Relaxed point defects in SnIn4Se2S6 (R3m)

Each is one defect in a periodic cell, named by the atoms that it adds and removes. Nearby atoms may have rearranged, and its site needn't be the most stable one. Unless it was free, the lattice is the bulk crystal's, which may come from another functional.

One interstitial Ag atom (AgIn16S24Se8Sn4), relaxed in r2SCAN+rVV10 with the lattice free:
53
Lattice="7.707 4.4496 -6.2217 7.7069 -4.4495 6.2218 0.0001 -8.8993 -6.2216" pbc="T T T"
S 6.019 -5.545 -10.862
S 9.542 -5.545 -10.862
S 7.78 -2.447 -10.847
Se 7.78 -4.44 -7.951
S 3.919 -4.414 -7.789
Ag 7.78 -0.041 -7.253
In 7.78 -4.511 -5.361
Se 3.952 -6.73 -4.82
Se 11.608 -6.73 -4.82
S 6.023 -9.955 -4.627
S 9.538 -9.955 -4.627
S 7.78 -6.911 -4.627
S 2.156 -3.288 -4.625
S 5.72 -3.264 -4.64
S 9.841 -3.264 -4.64
S 13.404 -3.288 -4.625
S 3.959 -0.214 -4.64
S 11.602 -0.214 -4.64
Se 7.78 -0.041 -4.625
In 2.187 -7.807 -3.161
In 13.374 -7.807 -3.161
In 4.002 -4.663 -3.161
In 11.559 -4.663 -3.161
In 5.714 -7.747 -3.097
In 9.847 -7.747 -3.097
In 5.956 -1.095 -3
In 9.605 -1.095 -3
In 7.78 2.066 -3
Se 7.78 -8.94 -1.73
Se 3.883 -2.291 -1.73
Se 11.678 -2.291 -1.73
S 3.934 -8.863 -1.567
S 2.154 -5.692 -1.633
S 13.407 -5.692 -1.633
S 5.79 -5.648 -1.567
S 9.77 -5.648 -1.567
S 1.929 1.039 -1.567
S 7.78 -2.175 -1.507
S 5.932 1.026 -1.507
S 9.628 1.026 -1.507
Sn 3.984 -6.749 -0.194
Sn 11.577 -6.749 -0.194
Sn 7.78 -0.041 -0.177
In 7.78 -8.94 0.853
In 3.944 -2.256 0.86
In 11.616 -2.256 0.86
Se 7.78 -4.461 1.402
In 5.965 -5.452 3.061
In 9.595 -5.452 3.061
In 7.78 -2.427 3.124
S 7.78 -6.538 4.589
S 5.924 -3.41 4.654
Sn 7.78 -4.425 6.027
